Relaxed surfaces of W2C (Pbcn)

Miller indices refer to the conventional cell with roughly a = 4.8 Å, b = 6.1 Å, c = 5.2 Å. A slab's termination, or an adsorbate's site, needn't be the most stable one. Unless it was free, the lattice is the bulk crystal's, which may come from another functional.

A (121) slab (16 C and 32 W atoms), relaxed in RPBE:
48
Lattice="7.0865 0 0 -0.6818 9.34 0 0 0 23.9575" pbc="T T F"
C 3.459 8.855 7.537
C 5.799 2.8 8.337
C 3.82 5.156 8.28
W 5.515 0.711 8.422
W 1.751 5.166 8.531
W -0.065 7.867 8.484
W 3.662 3.022 8.578
W 2.655 0.32 8.69
W 3.888 7.291 8.718
W 0.793 2.675 8.761
W 5.84 4.872 8.772
C 0.253 6.17 9.598
C 5.434 8.452 9.633
W 3.692 5.041 10.606
W 1.773 7.399 10.586
W 0.451 0.365 10.694
W 5.619 2.701 10.652
C 2.578 0.189 10.782
C 0.646 2.488 10.807
W 2.752 2.298 11.038
W 0.766 4.61 11.015
W 5.901 6.892 11.001
W 3.997 9.279 11.006
C 4.187 3.518 12.003
C 2.218 5.822 11.954
W 5.639 4.73 12.943
W 3.653 7.042 12.92
W 2.408 0.061 12.951
W 0.504 2.448 12.956
C 5.759 6.852 13.151
C 3.827 9.151 13.176
W 0.786 6.639 13.306
W 5.954 8.975 13.264
W 4.632 1.941 13.371
W 2.712 4.299 13.352
C 0.97 0.888 14.324
C 6.152 3.17 14.359
W 2.517 2.049 15.239
W 0.564 4.468 15.185
W 5.612 6.665 15.197
W 3.75 9.02 15.268
W 4.654 4.174 15.427
W 2.743 6.318 15.379
W 6.47 1.473 15.474
W 0.89 8.629 15.536
C 0.606 6.54 15.621
C 2.585 4.184 15.678
C 2.946 0.485 16.421

A (121) slab with H added as an adsorbate (16 C, 1 H and 32 W atoms), relaxed in RPBE with the first 25 atoms held:
49
Lattice="7.0865 0 0 -0.6818 9.34 0 0 0 23.9575" pbc="T T F"
C 3.459 8.855 6.287
C 3.82 5.156 7.03
C 5.799 2.8 7.087
W 5.515 0.711 7.172
W -0.065 7.867 7.234
W 3.662 3.022 7.328
W 1.751 5.166 7.281
W 2.655 0.32 7.44
W 0.793 2.675 7.511
W 5.84 4.872 7.522
W 3.888 7.291 7.468
C 0.253 6.17 8.348
C 5.434 8.452 8.383
W 1.773 7.399 9.336
W 0.451 0.365 9.444
W 5.619 2.701 9.402
W 3.692 5.041 9.356
C 2.578 0.189 9.532
C 0.646 2.488 9.557
W 2.752 2.298 9.788
W 0.766 4.61 9.765
W 5.901 6.892 9.751
W 3.997 9.279 9.756
C 2.218 5.822 10.704
C 4.187 3.518 10.753
W 2.395 0.057 11.707
W 0.505 2.432 11.698
W 5.632 4.739 11.69
W 3.656 7.041 11.679
C 5.764 6.859 11.902
C 3.814 9.15 11.932
W 4.626 1.941 12.116
W 2.717 4.295 12.094
W 0.789 6.642 12.056
W 5.942 8.985 12.052
C 0.961 0.887 13.09
C 6.167 3.203 13.06
W 0.593 4.485 13.915
W 5.619 6.651 13.948
W 2.497 2.041 13.97
W 3.743 9.015 14.023
W 2.767 6.32 14.136
W 6.408 1.541 14.236
W 4.686 4.12 14.228
W 0.888 8.63 14.29
C 2.605 4.188 14.413
C 0.621 6.543 14.366
C 2.929 0.505 15.168
H 5.327 2.732 15.384

A (121) slab with H added as an adsorbate (16 C, 1 H and 32 W atoms), relaxed in RPBE with the first 25 atoms held:
49
Lattice="7.0865 0 0 -0.6818 9.34 0 0 0 23.9575" pbc="T T F"
C 3.459 8.855 6.287
C 3.82 5.156 7.03
C 5.799 2.8 7.087
W 5.515 0.711 7.172
W -0.065 7.867 7.234
W 3.662 3.022 7.328
W 1.751 5.166 7.281
W 2.655 0.32 7.44
W 0.793 2.675 7.511
W 5.84 4.872 7.522
W 3.888 7.291 7.468
C 0.253 6.17 8.348
C 5.434 8.452 8.383
W 1.773 7.399 9.336
W 0.451 0.365 9.444
W 5.619 2.701 9.402
W 3.692 5.041 9.356
C 2.578 0.189 9.532
C 0.646 2.488 9.557
W 2.752 2.298 9.788
W 0.766 4.61 9.765
W 5.901 6.892 9.751
W 3.997 9.279 9.756
C 2.218 5.822 10.704
C 4.187 3.518 10.753
W 2.403 0.055 11.703
W 0.506 2.447 11.707
W 5.636 4.732 11.688
W 3.655 7.035 11.68
C 5.761 6.848 11.907
C 3.823 9.147 11.925
W 5.952 8.969 12.02
W 4.626 1.938 12.114
W 2.716 4.302 12.101
W 0.784 6.637 12.054
C 0.962 0.888 13.074
C 6.151 3.17 13.094
W 0.565 4.461 13.934
W 2.513 2.038 13.986
W 5.633 6.653 13.964
W 3.732 9.016 14.008
W 6.457 1.486 14.218
W 4.659 4.152 14.176
W 2.725 6.295 14.16
W 0.876 8.642 14.291
C 2.588 4.169 14.427
C 0.609 6.539 14.371
H 4.182 7.381 15.052
C 2.923 0.487 15.18

A (121) slab with H added as an adsorbate (16 C, 1 H and 32 W atoms), relaxed in RPBE with the first 25 atoms held:
49
Lattice="7.0865 0 0 -0.6818 9.34 0 0 0 23.9575" pbc="T T F"
C 3.459 8.855 6.287
C 3.82 5.156 7.03
C 5.799 2.8 7.087
W 5.515 0.711 7.172
W -0.065 7.867 7.234
W 3.662 3.022 7.328
W 1.751 5.166 7.281
W 2.655 0.32 7.44
W 0.793 2.675 7.511
W 5.84 4.872 7.522
W 3.888 7.291 7.468
C 0.253 6.17 8.348
C 5.434 8.452 8.383
W 1.773 7.399 9.336
W 0.451 0.365 9.444
W 5.619 2.701 9.402
W 3.692 5.041 9.356
C 2.578 0.189 9.532
C 0.646 2.488 9.557
W 2.752 2.298 9.788
W 0.766 4.61 9.765
W 5.901 6.892 9.751
W 3.997 9.279 9.756
C 2.218 5.822 10.704
C 4.187 3.518 10.753
W 2.405 0.061 11.705
W 0.504 2.448 11.715
W 5.64 4.727 11.696
W 3.657 7.035 11.665
C 5.761 6.845 11.897
C 3.831 9.147 11.921
W 5.964 8.968 12.03
W 4.623 1.946 12.123
W 2.724 4.311 12.105
W 0.786 6.644 12.055
C 0.976 0.886 13.084
C 6.141 3.158 13.127
W 0.552 4.462 13.932
W 5.609 6.694 13.946
W 2.507 2.07 13.997
W 3.71 9.038 13.972
W 2.743 6.313 14.131
W 6.443 1.432 14.224
W 4.644 4.178 14.183
W 0.887 8.61 14.287
C 2.574 4.171 14.445
C 0.603 6.537 14.365
C 2.901 0.537 15.324
H 3.096 0.565 16.406
